Relaxed structures from a DFT study of interstitial H next to interstitial H in Si3N4 (P63/m)

They can include metastable forms, forms that only their symmetry keeps from distorting, and reference structures, such as a clean host or a free molecule. Many lattices were held, and may come from another functional. Learned potentials proposed many of the starting structures, and made any amorphous part.

A supercell with the defect (2 H, 96 N and 72 Si atoms, charge -1, net moment 1 μB), relaxed in HSE06:
170
Lattice="0 -13.173 0 11.4082 -6.5865 0 -3.8027 6.5865 11.6245" pbc="T T T"
H 0.011 -0.02 0.35
N 8.631 -15.364 0.732
Si 5.451 -14.682 0.728
Si 2.527 -14.309 0.727
Si 10.028 -14.337 0.731
N 5.236 -12.959 0.726
N 8.977 -11.226 0.73
N 1.42 -11.137 0.725
Si -0.2 -10.501 0.727
Si 7.403 -10.504 0.727
N 0.002 -8.787 0.727
N 7.598 -8.792 0.725
N 4.823 -8.748 0.721
Si 1.598 -8.118 0.725
Si 9.195 -8.117 0.726
Si 6.234 -7.737 0.722
N 1.427 -6.397 0.727
N 8.927 -6.382 0.727
N 5.184 -4.618 0.725
Si 3.596 -3.9 0.726
N 1.222 -2.225 0.727
N 3.885 -2.193 0.727
H 0.014 -0.024 1.087
Si 0.148 -2.712 2.002
N 10.393 -17.603 2.174
Si 7.829 -15.849 2.196
N 6.26 -15.122 2.193
N 2.437 -13.355 2.175
N 9.987 -13.4 2.188
Si 5.196 -12.014 2.182
Si 9.825 -11.67 2.182
Si 2.234 -11.635 2.175
N 3.825 -10.966 2.18
N 6.595 -10.994 2.184
Si 4.023 -9.252 2.175
N 2.433 -8.563 2.182
N 10.012 -8.496 2.202
N 6.19 -6.79 2.181
Si 1.392 -5.444 2.182
Si 8.967 -5.436 2.177
Si 6.011 -5.064 2.18
N 0.005 -4.441 2.209
N 2.805 -4.433 2.178
N 7.6 -4.383 2.191
Si 5.389 -14.692 3.633
Si 10.032 -14.336 3.645
N 5.222 -12.965 3.632
N 1.379 -11.203 3.625
N 8.979 -11.213 3.635
Si -0.211 -10.507 3.629
Si 7.402 -10.494 3.635
N 0.005 -8.791 3.633
N 4.82 -8.756 3.635
N 7.601 -8.777 3.645
Si 1.598 -8.116 3.635
Si 9.19 -8.082 3.647
Si 6.224 -7.737 3.635
N 1.429 -6.395 3.639
N 8.988 -6.36 3.647
N 5.18 -4.609 3.637
Si 3.588 -3.91 3.628
N 0.985 -2.189 3.562
N 3.795 -2.193 3.623
Si 2.381 -1.175 3.602
N 8.634 -15.361 3.655
Si 0.211 -2.672 5.029
Si 5.187 -12.018 5.083
Si 2.21 -11.664 5.076
N 3.802 -10.983 5.08
N 6.588 -10.994 5.088
Si 4.014 -9.266 5.086
N 2.427 -8.568 5.091
N -1.407 -6.799 5.098
N 6.192 -6.788 5.089
Si 1.38 -5.433 5.082
Si 8.978 -5.422 5.095
Si -1.587 -5.07 5.086
Si 6.011 -5.061 5.091
N 0 -4.394 5.087
N 2.786 -4.414 5.085
N 7.599 -4.383 5.103
Si 7.814 -2.67 5.111
N -1.379 -1.966 5.087
N 6.228 -1.965 5.087
N 2.377 -0.216 5.066
N -1.017 2.173 5.086
N 5.209 -12.964 6.535
N 1.374 -11.205 6.529
N 8.98 -11.211 6.542
Si -0.212 -10.499 6.539
Si 7.399 -10.498 6.54
N -0.002 -8.783 6.543
N 4.821 -8.76 6.537
N 7.607 -8.781 6.542
Si 1.589 -8.108 6.54
Si 9.201 -8.106 6.538
Si 6.226 -7.74 6.54
N 1.413 -6.383 6.538
N 9.013 -6.379 6.543
N 5.174 -4.617 6.545
Si 3.589 -3.909 6.537
N 1.013 -2.184 6.511
N 3.8 -2.193 6.531
Si 5.393 -1.519 6.539
Si 2.411 -1.159 6.52
N 8.617 -15.35 6.568
Si -1.389 -7.747 6.557
Si 5.177 -12.008 7.984
N 3.797 -10.97 7.977
N 6.589 -10.999 7.992
Si 4.011 -9.258 7.989
N 2.425 -8.554 7.994
N -1.421 -6.804 8.011
N 6.199 -6.794 7.994
Si 1.384 -5.434 7.991
Si -1.591 -5.079 7.997
Si 6.017 -5.064 7.999
N 0 -4.4 7.99
N 2.783 -4.408 7.991
N 7.605 -4.391 7.996
Si 0.213 -2.682 7.969
Si 7.816 -2.668 8.049
N -1.373 -1.98 7.985
N 6.224 -1.964 7.989
N 2.385 -0.205 7.975
Si -2.424 1.155 7.998
Si 2.208 1.521 7.983
N -1.017 2.173 7.992
Si 7.396 -10.507 9.449
N 4.833 -8.773 9.438
N 7.611 -8.791 9.447
Si 1.585 -8.106 9.448
Si 6.232 -7.748 9.445
N 1.42 -6.379 9.444
N -2.423 -4.618 9.449
Si 3.597 -3.907 9.443
N 1.016 -2.173 9.427
N 3.797 -2.19 9.43
Si -2.202 -1.529 9.44
Si 5.386 -1.496 9.43
Si 2.418 -1.152 9.431
N -2.374 0.192 9.439
N 5.185 0.227 9.431
N 1.378 1.976 9.437
Si -0.214 2.676 9.448
N -0.007 -8.781 9.454
Si -1.42 -7.762 9.475
N 5.175 -4.624 9.45
N -2.818 4.4 9.516
Si 5.164 -12.022 10.901
N 3.797 -10.97 10.89
N 6.59 -11.016 10.904
Si 4.025 -9.262 10.895
N 2.457 -8.536 10.888
N -1.365 -6.769 10.902
N 6.185 -6.812 10.9
Si 1.394 -5.428 10.894
Si 6.022 -5.082 10.902
Si -1.567 -5.049 10.899
N 0.022 -4.38 10.893
N 2.792 -4.408 10.895
N 7.611 -4.44 10.871
Si 0.222 -2.666 10.889
N -1.369 -1.977 10.893
N 6.208 -1.91 10.874
N 2.386 -0.205 10.887
Si -2.411 1.143 10.896
Si 2.207 1.522 10.894
N -0.998 2.154 10.899
Si 7.753 -2.711 11.075
